Relaxed structures: LiYPo2

One point defect at a time was put into LiYPo2: Li vacancy; Y vacancy. The perfect cell has 28 atoms. In each cell the atoms and the lattice relaxed.

LiYPo2 (R-3m), relaxed in r2SCAN (our DFT code):
{"group": "R-3m", "cell": {"a": 4.45, "c": 21.815}, "sites": [["Li", "3a", 0, 0, 0], ["Po", "6c", 0, 0, 0.2518], ["Y", "3b", 0, 0, 0.5]]}

LiYPo2 (R-3m), relaxed in AM05 (VASP):
{"group": "R-3m", "cell": {"a": 4.391, "c": 21.559}, "sites": [["Li", "3a", 0, 0, 0], ["Po", "6c", 0, 0, 0.2527], ["Y", "3b", 0, 0, 0.5]]}

A neutral Li vacancy in LiYPo2 (R-3m), 28-atom cell, relaxed in r2SCAN (our DFT code):
{"group": "R-3", "cell": {"a": 11.708, "c": 21.847}, "sites": [["Li", "18f", 0.0523, 0.8085, 0.6671], ["Po", "6c", 0, 0, 0.2526], ["Po", "18f", 0.0466, 0.8094, 0.9187], ["Po", "18f", 0.0488, 0.8108, 0.4144], ["Y", "3b", 0, 0, 0.5], ["Y", "18f", 0.0457, 0.8086, 0.1661]]}

A neutral Li vacancy in LiYPo2 (R-3m), 28-atom cell, relaxed in PBEsol (our DFT code):
{"group": "R-3", "cell": {"a": 11.499, "c": 21.444}, "sites": [["Li", "18f", 0.0514, 0.8089, 0.6669], ["Po", "6c", 0, 0, 0.2544], ["Po", "18f", 0.0455, 0.8112, 0.9204], ["Po", "18f", 0.0489, 0.8107, 0.4128], ["Y", "3b", 0, 0, 0.5], ["Y", "18f", 0.0448, 0.8076, 0.1666]]}

A neutral Li vacancy in LiYPo2 (R-3m), 28-atom cell, relaxed in AM05 (VASP):
{"group": "R-3", "cell": {"a": 11.536, "c": 21.611}, "sites": [["Li", "18f", 0.052, 0.2433, 0.6671], ["Po", "6c", 0, 0, 0.2536], ["Po", "18f", 0.0458, 0.235, 0.9196], ["Po", "18f", 0.049, 0.2382, 0.4135], ["Y", "3b", 0, 0, 0.5], ["Y", "18f", 0.0451, 0.2373, 0.1665]]}

A neutral Y vacancy in LiYPo2 (R-3m), 28-atom cell, spin-polarized, relaxed in r2SCAN (our DFT code):
{"group": "R-3", "cell": {"a": 11.679, "c": 21.573}, "sites": [["Li", "3a", 0, 0, 0], ["Li", "18f", 0.0397, 0.2339, 0.6671], ["Po", "6c", 0, 0, 0.2506], ["Po", "18f", 0.0488, 0.2335, 0.4157], ["Po", "18f", 0.05, 0.24, 0.9201], ["Y", "18f", 0.0511, 0.2429, 0.1656]]}

A neutral Y vacancy in LiYPo2 (R-3m), 28-atom cell, spin-polarized, relaxed in PBEsol (our DFT code):
{"group": "R-3", "cell": {"a": 11.464, "c": 21.148}, "sites": [["Li", "3a", 0, 0, 0], ["Li", "18f", 0.0377, 0.2359, 0.6686], ["Po", "6c", 0, 0, 0.2527], ["Po", "18f", 0.0463, 0.2268, 0.4155], ["Po", "18f", 0.0509, 0.2406, 0.9217], ["Y", "18f", 0.052, 0.2431, 0.1657]]}

A neutral Y vacancy in LiYPo2 (R-3m), 28-atom cell, spin-polarized, relaxed in AM05 (VASP) (doubtful):
{"group": "R-3", "cell": {"a": 11.507, "c": 21.29}, "sites": [["Li", "3b", 0, 0, 0.5], ["Li", "18f", 0.0374, 0.8022, 0.1685], ["Po", "6c", 0, 0, 0.2479], ["Po", "18f", 0.0461, 0.8169, 0.9156], ["Po", "18f", 0.0508, 0.8107, 0.421], ["Y", "18f", 0.0522, 0.8089, 0.6661]]}
